Relaxed point defects in FeV3N4 (P63/mmc)

Each is one defect in a periodic cell, named by the atoms that it adds and removes. Nearby atoms may have rearranged, and its site needn't be the most stable one. Unless it was free, the lattice is the bulk crystal's, which may come from another functional.

One N vacancy (Fe18N71V54, net moment 50.4 μB), relaxed in r2SCAN:
143
Lattice="-8.229 0 0 4.1145 -7.1265 0 0 0 20.8502" pbc="T T T"
Fe -4.114 -7.031 0.001
Fe -5.403 -4.799 0.001
Fe -2.826 -4.799 0.001
N -1.403 -5.542 1.322
N 1.403 -5.542 1.322
N -5.471 -3.195 1.322
N -2.758 -3.195 1.322
N -6.874 -0.765 1.322
N -1.355 -0.765 1.322
N 0 -3.167 1.361
N -4.114 -0.792 1.364
V -1.384 -7.119 2.566
V 1.384 -7.119 2.566
V 0 -4.757 2.56
V -2.72 -4.738 2.584
V 2.72 -4.738 2.584
V -6.852 -2.372 2.56
V -4.114 -2.39 2.566
V -1.377 -2.372 2.56
V 0 -0.026 2.584
N -4.114 -5.543 3.858
N -1.368 -5.539 3.902
N 1.368 -5.539 3.902
N -5.491 -3.166 3.902
N -2.738 -3.166 3.902
N 0 -3.167 3.908
N -6.859 -0.797 3.902
N -4.114 -0.792 3.91
N -1.37 -0.797 3.902
V -4.114 -7.123 5.204
V -5.483 -4.753 5.204
V -2.746 -4.753 5.204
V 0 -4.75 5.207
V -4.114 -2.375 5.21
V -1.371 -2.376 5.207
V 1.371 -2.376 5.207
V -5.485 0 5.21
V -2.744 0 5.21
N -4.114 -5.543 6.505
N -1.372 -5.542 6.509
N 1.372 -5.542 6.509
N -5.486 -3.168 6.509
N -2.743 -3.168 6.509
N 0 -3.167 6.51
N -6.858 -0.792 6.509
N -4.114 -0.792 6.511
N -1.371 -0.792 6.509
V -2.743 -4.751 7.851
V 0 -4.751 7.851
V 2.743 -4.751 7.851
V -4.114 -2.376 7.852
V -1.371 -2.376 7.851
V 1.371 -2.376 7.851
V -5.486 0 7.852
V -2.743 0 7.852
V 0 0 7.851
N -4.114 -5.543 9.075
N -1.372 -5.543 9.077
N 1.372 -5.543 9.077
N -5.486 -3.168 9.077
N -2.743 -3.168 9.077
N 0 -3.167 9.077
N -6.858 -0.792 9.077
N -4.114 -0.792 9.078
N -1.371 -0.792 9.077
Fe -2.743 -4.751 10.416
Fe 0 -4.752 10.416
Fe 2.743 -4.751 10.416
Fe -4.114 -2.376 10.417
Fe -1.372 -2.375 10.416
Fe 1.372 -2.375 10.416
Fe -5.487 0 10.417
Fe -2.742 0 10.417
Fe 0 0 10.416
N -2.743 -6.335 11.756
N 0 -6.335 11.756
N 2.743 -6.335 11.756
N -4.114 -3.959 11.756
N -1.372 -3.959 11.756
N 1.372 -3.959 11.756
N -5.486 -1.584 11.756
N -2.743 -1.584 11.756
N 0 -1.584 11.756
V -2.743 -4.751 12.982
V 0 -4.751 12.982
V 2.743 -4.751 12.982
V -4.114 -2.375 12.982
V -1.371 -2.376 12.982
V 1.371 -2.376 12.982
V -5.486 0 12.982
V -2.743 0 12.982
V 0 0 12.982
N -2.743 -6.335 14.325
N 0 -6.335 14.324
N 2.743 -6.335 14.325
N -4.114 -3.959 14.325
N -1.372 -3.959 14.323
N 1.372 -3.959 14.323
N -5.486 -1.584 14.324
N -2.743 -1.584 14.324
N 0 -1.583 14.323
V -2.743 -4.751 15.627
V 0 -4.751 15.625
V 2.743 -4.751 15.627
V -4.114 -2.375 15.626
V -1.372 -2.375 15.625
V 1.372 -2.375 15.625
V -5.486 0 15.626
V -2.743 0 15.626
V 0 0 15.627
N -2.743 -6.335 16.932
N 0 -6.336 16.93
N 2.743 -6.335 16.932
N -4.114 -3.959 16.932
N -1.373 -3.96 16.926
N 1.373 -3.96 16.926
N -5.485 -1.583 16.93
N -2.744 -1.583 16.93
N 0 -1.582 16.926
V -1.375 -7.124 18.269
V 1.375 -7.124 18.269
V 0 -4.753 18.267
V -2.74 -4.749 18.274
V 2.74 -4.749 18.274
V -6.856 -2.374 18.267
V -4.114 -2.38 18.269
V -1.373 -2.374 18.267
V 0 -0.003 18.274
N -2.745 -6.334 19.504
N 0 -6.342 19.496
N 2.745 -6.334 19.504
N -4.114 -3.961 19.504
N -1.359 -3.952 19.479
N 1.359 -3.952 19.479
N -5.479 -1.58 19.496
N -2.75 -1.58 19.496
N 0 -1.598 19.479
Fe 0 -4.678 20.834
Fe -1.308 -2.412 20.834
Fe 1.308 -2.412 20.834
Fe -4.114 -2.304 20.842
Fe -5.424 -0.036 20.842
Fe -2.805 -0.036 20.842
